Relaxed structures from a DFT study of Li on Zn's site next to Si on Zn's site in ZnO (P63mc)

They can include metastable forms, forms that only their symmetry keeps from distorting, and reference structures, such as a clean host or a free molecule. Many lattices were held, and may come from another functional. Learned potentials proposed many of the starting structures, and made any amorphous part.

A supercell with the defect (1 Li, 70 O, 1 Si and 68 Zn atoms, charge +1), relaxed in r2SCAN:
140
Lattice="0 11.2078 -5.2115 8.0885 -8.4059 -5.2115 -8.0885 -8.4059 -5.2115" pbc="T T T"
O 0.002 -9.344 -13.636
O -0.006 -3.729 -13.649
Zn 0.033 -7.442 -13.069
Zn 1.618 -4.707 -13.063
Zn -1.623 -4.658 -13.039
Zn -3.198 -1.865 -13.009
Zn 0.016 -1.873 -13.027
Zn 3.24 -1.865 -13.021
O -4.798 0.904 -11.381
O 0.011 -13.095 -11.051
O 1.626 -10.279 -11.052
O 0 -7.47 -11.064
O -1.63 -4.659 -11.052
O 1.617 -4.664 -11.06
O -3.248 -1.844 -11.057
O -1.638 0.938 -11.06
O 1.608 0.941 -11.053
O -1.626 -10.277 -11.021
O -3.242 -7.484 -11.023
O 3.241 -7.476 -11.047
O -0.007 -1.859 -11.049
O 3.243 -1.858 -11.037
O 4.862 0.943 -11.045
Zn 0.034 -14.985 -10.419
Zn -1.593 -12.163 -10.44
Zn 1.628 -12.152 -10.425
Zn 0.014 -9.331 -10.445
Zn -1.606 -6.532 -10.448
Zn 1.62 -6.533 -10.438
Zn -3.242 -3.725 -10.427
Zn 0.005 -3.736 -10.435
Zn 3.236 -3.738 -10.438
Zn -4.866 -0.922 -10.431
Zn -1.613 -0.933 -10.406
Zn 1.618 -0.929 -10.425
Zn 4.87 -0.925 -10.419
Li -6.529 1.902 -10.409
Zn -3.249 1.874 -10.432
Zn -0.004 1.873 -10.421
Zn 3.24 1.862 -10.425
Zn 6.51 1.862 -10.42
O -1.626 -12.134 -8.455
O -0.036 -9.34 -8.454
O -4.862 -6.558 -8.461
O -1.645 -6.578 -8.458
O -3.246 -3.736 -8.451
O -4.848 -0.915 -8.482
O -6.458 1.864 -8.474
O -3.253 1.859 -8.484
O -1.614 4.675 -8.451
O 1.633 4.716 -8.453
O 1.619 -12.134 -8.445
O -3.481 -9.49 -8.375
O 3.243 -9.341 -8.44
O 1.615 -6.54 -8.446
O 4.865 -6.547 -8.437
O 3.239 -3.75 -8.442
O 6.483 -3.756 -8.43
O -6.469 -3.738 -8.448
O -0.01 -3.746 -8.442
O -1.619 -0.931 -8.436
O 1.607 -0.934 -8.439
O 4.865 -0.935 -8.43
O -0.004 1.879 -8.443
O 3.228 1.869 -8.435
O 6.459 1.88 -8.432
O -4.848 4.679 -8.433
O 4.826 4.714 -8.444
Zn 3.236 -1.873 -7.865
Si -4.838 -10.28 -7.811
Zn -1.589 -10.302 -7.804
Zn 1.618 -10.269 -7.822
Zn 4.871 -10.265 -7.811
Zn 0.002 -7.467 -7.825
Zn 3.237 -7.471 -7.819
Zn -3.259 -7.438 -7.806
Zn -4.859 -4.675 -7.813
Zn -1.634 -4.685 -7.839
Zn 1.612 -4.673 -7.821
Zn 4.859 -4.682 -7.813
Zn -6.46 -1.864 -7.82
Zn -3.244 -1.864 -7.817
Zn -0.008 -1.876 -7.813
Zn 6.484 -1.881 -7.813
Zn -1.632 0.944 -7.819
Zn 1.608 0.935 -7.817
Zn 4.855 0.939 -7.814
Zn -4.891 0.953 -7.816
Zn -3.237 3.734 -7.825
Zn 3.227 3.736 -7.823
Zn 0.005 3.75 -7.824
Zn -1.62 6.54 -7.806
Zn 1.575 6.544 -7.8
O -3.248 -7.486 -5.855
O -1.627 -4.678 -5.858
O 3.234 -1.868 -5.858
O -6.46 -7.494 -5.834
O -0.01 -7.469 -5.844
O 3.23 -7.473 -5.836
O 6.469 -7.466 -5.832
O -4.845 -4.683 -5.841
O 1.622 -4.66 -5.818
O 4.841 -4.662 -5.811
O -3.231 -1.869 -5.842
O 0.015 -1.861 -5.817
O -1.62 0.938 -5.845
O 1.616 0.918 -5.82
O -3.228 3.734 -5.845
O 0.008 3.738 -5.846
O 3.23 3.745 -5.846
O -1.603 6.536 -5.832
O 1.623 6.557 -5.85
O 0.017 9.343 -5.832
Zn 3.232 -3.725 -5.269
Zn 1.629 -0.939 -5.253
Zn 4.847 -0.943 -5.276
Zn -4.888 -6.557 -5.193
Zn 4.854 -6.55 -5.22
Zn -1.631 -6.538 -5.214
Zn 1.612 -6.545 -5.227
Zn -3.241 -3.74 -5.208
Zn -0.025 -3.741 -5.229
Zn -4.848 -0.934 -5.207
Zn -1.623 -0.928 -5.215
Zn -3.238 1.871 -5.208
Zn -0.007 1.874 -5.217
Zn 3.227 1.883 -5.224
Zn -1.614 4.671 -5.205
Zn 1.613 4.681 -5.211
Zn -0.001 7.514 -5.188
O 0.011 -3.723 -3.252
O -3.226 -3.727 -3.231
O 3.241 -3.447 -3.161
O 1.892 -1.092 -3.154
O -1.563 -0.941 -3.238
O 0.032 1.818 -3.24
Zn -1.609 0.924 -2.593
Zn 0.016 3.705 -2.602
Zn -0.006 -1.896 -2.537
Zn 1.636 0.949 -2.536
